Crystal record: Sr2CaIn4O9 (R32)

This crystal was derived from Ba3In4O9 (R32; itself a constructed crystal) by replacing Ba by Sr, then replacing 33.3% of the Sr by Ca in an ordered pattern.

Structure relaxed by HSE06 in the program VASP. Relaxed separately: r2SCAN (VASP), the machine-learned potential SevenNet-0+D3(BJ) and PBEsol (VASP).

Computing times, on virtual CPUs of a shared Intel Xeon server
Method | k-points | One run
HSE06 (VASP) | 3×3×3 | 15 min on 16 CPUs
PBEsol (VASP) | 5×5×5 | 2.7 min on 2 CPUs
r2SCAN (VASP) | 5×5×5 | 5.2 min on 2 CPUs
SevenNet-0+D3(BJ) | n/a | under 1 s on 1 CPU
One run is the wall time to compute the 16-atom cell from scratch, at fixed geometry with those k-points, plus any analysis of its bands, orbitals and charges, which differs between methods. Semilocal runs correct the energies, forces and stresses of HSE06 (VASP) for a coarse k-mesh, and a single run's time leaves them out.

A machine-learned potential finds that this structure, once disturbed, distorts and gains at least 9 meV per atom. The HSE06 k-mesh is coarse, which can put its gap about 0.05 eV off.

Band gap (eV): HSE06 gives 3.08, r2SCAN gives 2.20, PBEsol gives 1.67
Formation energy (eV/atom): HSE06 gives −2.067, r2SCAN gives −2.270, SevenNet-0+D3(BJ) gives −2.130, PBEsol gives −2.086
Volume per atom (Å³): HSE06 gives 14.44, r2SCAN gives 14.52, SevenNet-0+D3(BJ) gives 14.64, PBEsol gives 14.41
Bulk modulus (GPa): SevenNet-0+D3(BJ) gives 123
Harmonic-mean electron mass (m_e): r2SCAN gives 0.307, PBEsol gives 0.289

In HSE06 the gap is nearly direct.

At 0 K, SevenNet-0+D3(BJ) finds it unstable, with imaginary vibration at the zone centre (down to 99i cm⁻¹).

The crystal is trigonal, R32 (No. 155, hexagonal axes), with a = 5.743 Å, c = 24.261 Å. Its sites are O 9d (0, 0.3938, 0), 18f (0.3506, 0.2614, 0.1104); In 6c (0, 0, 0.1578), 6c (0, 0, 0.2821); Ca 3a (0, 0, 0); Sr 6c (0, 0, 0.4138). Sr has 6 O at 2.49 to 2.63 Å; Ca has 3 O at 2.26 Å; In has 6 O at 2.15 to 2.28 Å.